Relaxed surfaces of AgPd4Mn (P4/mmm)

Miller indices refer to the conventional cell with roughly a = 3.9 Å, c = 11.8 Å. A slab's termination, or an adsorbate's site, needn't be the most stable one. Unless it was free, the lattice is the bulk crystal's, which may come from another functional.

A (001) slab (4 Ag, 4 Mn and 16 Pd atoms, net moment 0.5 μB), relaxed in r2SCAN with the first 12 atoms held:
24
Lattice="3.9402 0 0 0 3.9402 0 0 0 35.9193" pbc="T T F"
Mn 0 0 12.963
Pd 1.97 1.97 12.957
Pd 1.97 0 14.872
Pd 0 1.97 14.872
Ag 0 0 16.93
Ag 1.97 1.97 16.93
Pd 1.97 0 18.989
Pd 0 1.97 18.989
Mn 0 0 20.898
Pd 1.97 1.97 20.904
Pd 1.97 0 22.825
Pd 0 1.97 22.825
Pd 1.97 0 7.239
Pd 0 1.97 7.239
Mn 0 0 9.087
Pd 1.97 1.97 9.129
Pd 1.97 0 11.038
Pd 0 1.97 11.038
Pd 1.97 1.97 24.741
Mn 0 0 24.76
Pd 1.97 0 26.668
Pd 0 1.97 26.668
Ag 0 0 28.704
Ag 1.97 1.97 28.705

A (100) slab (12 Ag, 12 Mn and 48 Pd atoms), relaxed in r2SCAN with the first 24 atoms held:
72
Lattice="3.9402 0 0 0 23.5776 0 0 0 24.2505" pbc="T T F"
Ag 1.97 0 11.14
Pd 0 2.058 11.14
Pd 1.97 3.973 11.14
Pd 0 5.894 11.14
Pd 1.97 7.816 11.14
Pd 0 9.73 11.14
Ag 1.97 11.789 11.14
Pd 0 13.847 11.14
Pd 1.97 15.762 11.14
Pd 0 17.683 11.14
Pd 1.97 19.605 11.14
Pd 0 21.519 11.14
Ag 0 0 13.11
Pd 1.97 2.058 13.11
Mn 0 3.968 13.11
Pd 1.97 5.894 13.11
Mn 0 7.821 13.11
Pd 1.97 9.73 13.11
Ag 0 11.789 13.11
Pd 1.97 13.847 13.11
Mn 0 15.757 13.11
Pd 1.97 17.683 13.11
Mn 0 19.61 13.11
Pd 1.97 21.519 13.11
Ag 1.97 0 7.12
Ag 1.97 11.789 7.12
Pd 0 2.093 7.252
Pd 1.97 3.997 7.276
Pd 0 5.894 7.281
Pd 1.97 7.792 7.276
Pd 0 9.696 7.252
Pd 0 13.881 7.252
Pd 1.97 15.786 7.276
Pd 0 17.683 7.281
Pd 1.97 19.581 7.276
Pd 0 21.485 7.252
Ag 0 0 9.125
Ag 0 11.789 9.125
Pd 1.97 2.035 9.172
Mn 0 3.956 9.167
Pd 1.97 5.894 9.205
Mn 0 7.832 9.167
Pd 1.97 9.753 9.172
Pd 1.97 13.824 9.172
Mn 0 15.745 9.167
Pd 1.97 17.683 9.205
Mn 0 19.621 9.167
Pd 1.97 21.542 9.172
Ag 1.97 0 15.141
Pd 0 2.027 15.09
Pd 1.97 3.962 15.069
Pd 0 5.894 15.074
Pd 1.97 7.827 15.069
Pd 0 9.762 15.09
Ag 1.97 11.789 15.141
Pd 0 13.815 15.09
Pd 1.97 15.751 15.069
Pd 0 17.683 15.074
Pd 1.97 19.615 15.069
Pd 0 21.551 15.09
Mn 0 3.96 16.933
Mn 0 7.829 16.933
Mn 0 15.749 16.933
Mn 0 19.617 16.933
Pd 1.97 5.894 17.042
Pd 1.97 17.683 17.042
Pd 1.97 2.089 17.054
Pd 1.97 9.7 17.054
Pd 1.97 13.877 17.054
Pd 1.97 21.489 17.054
Ag 0 0 17.161
Ag 0 11.789 17.161

A (111) slab (16 Ag, 16 Mn and 64 Pd atoms), relaxed in r2SCAN:
96
Lattice="5.5723 0 0 0 24.2272 0 0 0 26.132" pbc="T T F"
Mn 0 3.793 7.43
Pd 2.786 3.81 7.354
Pd 1.399 1.625 8.155
Pd 4.173 1.625 8.155
Pd 2.786 7.583 8.2
Pd 1.373 13.845 8.242
Pd 4.199 13.845 8.242
Mn 0 7.582 8.267
Ag 0 11.492 8.889
Ag 2.786 11.493 8.882
Ag 0 23.537 8.919
Ag 2.786 23.524 8.931
Pd 1.387 5.426 8.986
Pd 4.185 5.426 8.986
Pd 1.36 17.512 9.113
Pd 4.212 17.512 9.113
Pd 1.393 9.225 9.82
Pd 4.18 9.225 9.82
Mn 2.786 3.182 9.924
Mn 0 15.352 9.947
Pd 1.381 21.247 9.886
Pd 4.192 21.247 9.886
Pd 0 3.198 9.967
Pd 2.786 15.354 9.975
Pd 1.395 0.988 10.828
Pd 4.177 0.988 10.828
Pd 0 7.001 10.822
Mn 2.786 7.021 10.804
Pd 1.389 13.136 10.832
Pd 4.183 13.136 10.832
Mn 0 19.095 10.796
Pd 2.786 19.099 10.805
Pd 1.39 4.785 11.716
Pd 4.182 4.785 11.716
Ag 0 10.826 11.68
Ag 2.786 10.83 11.68
Ag 0 22.917 11.681
Ag 2.786 22.915 11.69
Pd 1.392 16.899 11.752
Pd 4.181 16.899 11.752
Mn 0 2.546 12.623
Pd 2.786 2.573 12.591
Pd 1.393 8.539 12.605
Pd 4.179 8.539 12.605
Pd 0 14.679 12.644
Mn 2.786 14.667 12.615
Pd 1.387 20.626 12.604
Pd 4.185 20.626 12.604
Pd 1.399 0.397 13.529
Pd 4.174 0.397 13.529
Pd 2.786 6.343 13.488
Mn 0 6.355 13.517
Pd 1.393 12.484 13.527
Pd 4.179 12.484 13.527
Pd 0 18.45 13.541
Mn 2.786 18.477 13.508
Pd 1.395 4.123 14.38
Pd 4.178 4.123 14.38
Pd 1.396 16.237 14.416
Pd 4.176 16.237 14.416
Ag 0 22.335 14.443
Ag 0 10.192 14.452
Ag 2.786 10.196 14.452
Ag 2.786 22.333 14.451
Pd 0 1.924 15.327
Mn 2.786 1.927 15.336
Pd 1.397 7.886 15.3
Pd 4.176 7.886 15.3
Mn 0 14.002 15.328
Pd 2.786 14.021 15.309
Pd 1.391 20.035 15.304
Pd 4.181 20.035 15.304
Pd 0 5.668 16.157
Mn 2.786 5.67 16.184
Mn 0 17.841 16.208
Pd 2.786 17.825 16.165
Pd 1.405 24.004 16.246
Pd 4.167 24.004 16.246
Pd 1.393 11.797 16.312
Pd 4.179 11.797 16.312
Pd 1.426 3.511 17.019
Pd 4.146 3.511 17.019
Pd 1.399 15.597 17.145
Pd 4.173 15.597 17.145
Ag 2.786 9.531 17.243
Ag 0 21.726 17.201
Ag 2.786 21.713 17.214
Ag 0 9.529 17.25
Pd 1.413 7.177 17.89
Pd 4.16 7.177 17.89
Pd 0 13.44 17.932
Mn 2.786 13.442 17.864
Pd 1.387 19.398 17.977
Pd 4.185 19.398 17.977
Mn 2.786 17.23 18.701
Pd 0 17.213 18.778

A (001) slab (16 Ag, 16 Mn and 64 Pd atoms), relaxed in r2SCAN:
96
Lattice="3.9402 0 0 0 15.7607 0 0 0 37.9776" pbc="T T F"
Ag 0 0.068 7.322
Ag 1.97 9.802 7.322
Ag 0 11.808 7.274
Ag 1.97 13.82 7.265
Pd 1.97 0.085 9.255
Pd 0 2.042 9.279
Pd 1.97 3.959 9.3
Pd 0 5.883 9.302
Pd 1.97 7.803 9.274
Pd 0 9.768 9.256
Pd 1.97 11.8 9.267
Pd 0 13.824 9.267
Mn 0 11.81 11.139
Mn 0 0.027 11.152
Pd 1.97 1.993 11.188
Mn 0 3.956 11.185
Pd 1.97 5.895 11.208
Mn 0 7.85 11.161
Pd 1.97 9.817 11.162
Pd 1.97 13.8 11.164
Pd 1.97 0.003 13.086
Pd 0 1.974 13.106
Pd 1.97 3.941 13.13
Pd 0 5.909 13.121
Pd 1.97 7.876 13.106
Pd 0 9.843 13.084
Pd 1.97 11.812 13.065
Pd 0 13.79 13.075
Pd 1.97 1.963 15.023
Mn 0 3.938 15.043
Pd 1.97 5.915 15.032
Mn 0 7.887 15.03
Pd 1.97 9.855 15.007
Mn 0 11.821 15
Pd 1.97 13.783 15
Mn 0 15.752 15.014
Pd 0 1.963 16.934
Pd 1.97 3.938 16.94
Pd 0 5.914 16.942
Pd 1.97 7.888 16.935
Pd 0 9.856 16.927
Pd 1.97 11.82 16.922
Pd 0 13.785 16.92
Pd 1.97 15.752 16.926
Ag 0 -0.001 18.985
Ag 1.97 1.969 18.99
Ag 0 3.94 18.994
Ag 1.97 5.91 18.995
Ag 0 7.879 18.993
Ag 1.97 9.849 18.987
Ag 0 11.82 18.984
Ag 1.97 13.79 18.982
Pd 1.97 0.008 21.043
Pd 0 9.843 21.043
Pd 1.97 11.819 21.037
Pd 0 13.795 21.036
Pd 0 1.976 21.051
Pd 1.97 3.94 21.055
Pd 0 5.905 21.058
Pd 1.97 7.872 21.052
Mn 0 0.007 22.948
Mn 0 11.818 22.934
Pd 1.97 13.796 22.946
Pd 1.97 1.975 22.97
Mn 0 3.941 22.977
Pd 1.97 5.904 22.978
Mn 0 7.872 22.964
Pd 1.97 9.843 22.955
Pd 1.97 11.821 24.848
Pd 0 1.963 24.894
Pd 1.97 3.932 24.913
Pd 0 5.911 24.903
Pd 1.97 7.884 24.891
Pd 0 9.855 24.872
Pd 0 13.79 24.857
Pd 1.97 15.756 24.872
Pd 1.97 1.938 26.815
Mn 0 3.93 26.839
Pd 1.97 5.92 26.814
Mn 0 7.909 26.826
Pd 1.97 9.874 26.79
Mn 0 11.838 26.793
Pd 1.97 13.775 26.77
Mn 0 15.731 26.817
Pd 0 1.888 28.721
Pd 1.97 3.921 28.711
Pd 0 5.944 28.711
Pd 1.97 7.967 28.723
Pd 0 9.923 28.699
Pd 1.97 11.84 28.679
Pd 0 13.764 28.676
Pd 1.97 15.685 28.703
Ag 1.97 1.922 30.655
Ag 0 3.928 30.704
Ag 1.97 5.941 30.713
Ag 0 7.949 30.656
